Relaxed surfaces of ZrGeO4 (I41/a)

Miller indices refer to the conventional cell with roughly a = 4.9 Å, c = 10.6 Å. A slab's termination, or an adsorbate's site, needn't be the most stable one. Unless it was free, the lattice is the bulk crystal's, which may come from another functional.

A (101) slab (4 Ge, 16 O and 4 Zr atoms), relaxed in r2SCAN:
24
Lattice="4.8725 0 0 -2.4362 5.8305 0 0 0 22.7788" pbc="T T F"
O 0.211 2.601 7.27
O 1.891 4.952 7.739
Zr 3.813 1.056 7.849
O 1.959 0.126 8.079
Ge 1.182 3.5 8.419
O 2.656 2.568 8.916
O -0.032 1.232 9.527
Ge 1.317 0.037 9.68
O 0.326 3.838 9.984
O 2.869 4.663 10.626
O 2.585 0.602 10.763
Zr 3.639 2.591 10.841
Zr 1.233 4.998 11.938
O -0.149 1.157 12.016
O 2.003 2.926 12.153
O -0.326 3.751 12.795
Ge 1.119 1.721 13.099
O 2.468 0.527 13.252
O 2.216 5.021 13.863
Ge -1.182 4.089 14.36
O 0.478 1.632 14.7
Zr 3.495 0.702 14.93
O 2.982 2.637 15.04
O -0.211 4.988 15.509

A (101) slab with CO added as an adsorbate (1 C, 8 Ge, 33 O and 8 Zr atoms), relaxed in r2SCAN with the first 24 atoms held:
50
Lattice="2.4362 5.8305 0 -7.3087 5.8305 0 0 0 22.7788" pbc="T T F"
O 0.211 2.601 6.02
O -2.226 8.432 6.02
O -2.982 4.952 6.489
O 1.891 4.952 6.489
Zr -1.059 1.056 6.599
Zr -3.495 6.887 6.599
O -5.35 5.957 6.829
O -0.478 5.957 6.829
Ge -3.691 3.5 7.169
Ge 1.182 3.5 7.169
O -2.216 2.568 7.666
O -4.653 8.399 7.666
O -0.032 1.232 8.277
O -2.468 7.062 8.277
Ge -5.991 5.868 8.43
Ge -1.119 5.868 8.43
O -4.547 3.838 8.734
O 0.326 3.838 8.734
O -2.003 4.663 9.376
O -4.44 10.494 9.376
O -4.723 6.432 9.513
O 0.149 6.432 9.513
Zr -1.233 2.591 9.591
Zr -3.67 8.421 9.591
Zr -3.641 4.994 10.684
Zr 1.23 4.998 10.69
O -0.151 1.152 10.763
O -2.584 6.984 10.767
O -2.869 2.916 10.904
O -5.304 8.76 10.902
O -0.329 3.737 11.539
O -2.769 9.595 11.535
Ge -1.294 7.518 11.841
Ge -6.193 7.554 11.836
O 0.037 6.327 12.013
O -4.84 6.364 12
O -2.664 5.014 12.61
O -5.083 10.852 12.615
Ge -1.188 4.082 13.102
Ge -3.606 9.924 13.103
O 0.493 1.648 13.444
O -1.963 7.468 13.435
Zr -3.807 6.543 13.668
Zr 1.096 6.527 13.708
O -1.886 2.623 13.789
O -4.312 8.483 13.814
O -5.089 4.999 14.269
O -0.232 4.975 14.261
C 2.047 5.421 15.859
O -4.982 10.625 16.746

A (101) slab (8 Ge, 32 O and 8 Zr atoms), relaxed in HSE06+D4 with the first 24 atoms held:
48
Lattice="2.4362 5.8305 0 -7.3087 5.8305 0 0 0 22.7788" pbc="T T F"
O 0.211 2.601 6.02
O -2.226 8.432 6.02
O -2.982 4.952 6.489
O 1.891 4.952 6.489
Zr -1.059 1.056 6.599
Zr -3.495 6.887 6.599
O -5.35 5.957 6.829
O -0.478 5.957 6.829
Ge -3.691 3.5 7.169
Ge 1.182 3.5 7.169
O -2.216 2.568 7.666
O -4.653 8.399 7.666
O -0.032 1.232 8.277
O -2.468 7.062 8.277
Ge -5.991 5.868 8.43
Ge -1.119 5.868 8.43
O -4.547 3.838 8.734
O 0.326 3.838 8.734
O -2.003 4.663 9.376
O -4.44 10.494 9.376
O -4.723 6.432 9.513
O 0.149 6.432 9.513
Zr -1.233 2.591 9.591
Zr -3.67 8.421 9.591
O -0.16 1.153 10.746
Zr -3.644 4.987 10.652
Zr 1.228 4.987 10.652
O -2.596 6.983 10.746
O -2.875 2.915 10.874
O -5.311 8.746 10.874
O -0.333 3.749 11.488
O -2.769 9.579 11.488
Ge -6.18 7.527 11.805
Ge -1.307 7.527 11.805
O -4.838 6.336 11.962
O 0.034 6.336 11.962
O -2.655 5.01 12.564
O -5.092 10.84 12.564
Ge -1.179 4.079 13.05
Ge -3.616 9.91 13.05
O 0.479 1.61 13.4
O -1.957 7.441 13.4
Zr -3.801 6.519 13.618
Zr 1.071 6.519 13.618
O -1.875 2.616 13.713
O -4.311 8.447 13.713
O -5.071 4.978 14.188
O -0.199 4.978 14.188

A (101) slab with CO added as an adsorbate (1 C, 8 Ge, 33 O and 8 Zr atoms), relaxed in HSE06+D4 with the first 24 atoms held:
50
Lattice="2.4362 5.8305 0 -7.3087 5.8305 0 0 0 22.7788" pbc="T T F"
O 0.211 2.601 6.02
O -2.226 8.432 6.02
O -2.982 4.952 6.489
O 1.891 4.952 6.489
Zr -1.059 1.056 6.599
Zr -3.495 6.887 6.599
O -5.35 5.957 6.829
O -0.478 5.957 6.829
Ge -3.691 3.5 7.169
Ge 1.182 3.5 7.169
O -2.216 2.568 7.666
O -4.653 8.399 7.666
O -0.032 1.232 8.277
O -2.468 7.062 8.277
Ge -5.991 5.868 8.43
Ge -1.119 5.868 8.43
O -4.547 3.838 8.734
O 0.326 3.838 8.734
O -2.003 4.663 9.376
O -4.44 10.494 9.376
O -4.723 6.432 9.513
O 0.149 6.432 9.513
Zr -1.233 2.591 9.591
Zr -3.67 8.421 9.591
O -0.161 1.15 10.743
Zr -3.644 4.985 10.651
Zr 1.226 4.988 10.656
O -2.594 6.981 10.747
O -2.873 2.908 10.876
O -5.309 8.75 10.875
O -0.336 3.738 11.484
O -2.773 9.589 11.484
Ge -6.181 7.53 11.795
Ge -1.286 7.499 11.8
O -4.835 6.345 11.961
O 0.039 6.311 11.971
O -2.661 5.006 12.563
O -5.08 10.844 12.566
Ge -1.183 4.075 13.046
Ge -3.604 9.915 13.048
O 0.493 1.63 13.394
O -1.957 7.446 13.389
Zr -3.793 6.53 13.609
Zr 1.105 6.519 13.642
O -1.871 2.608 13.716
O -4.297 8.462 13.74
O -5.075 4.99 14.201
O -0.216 4.966 14.193
C 2.023 5.428 15.824
O -5.005 10.644 16.712
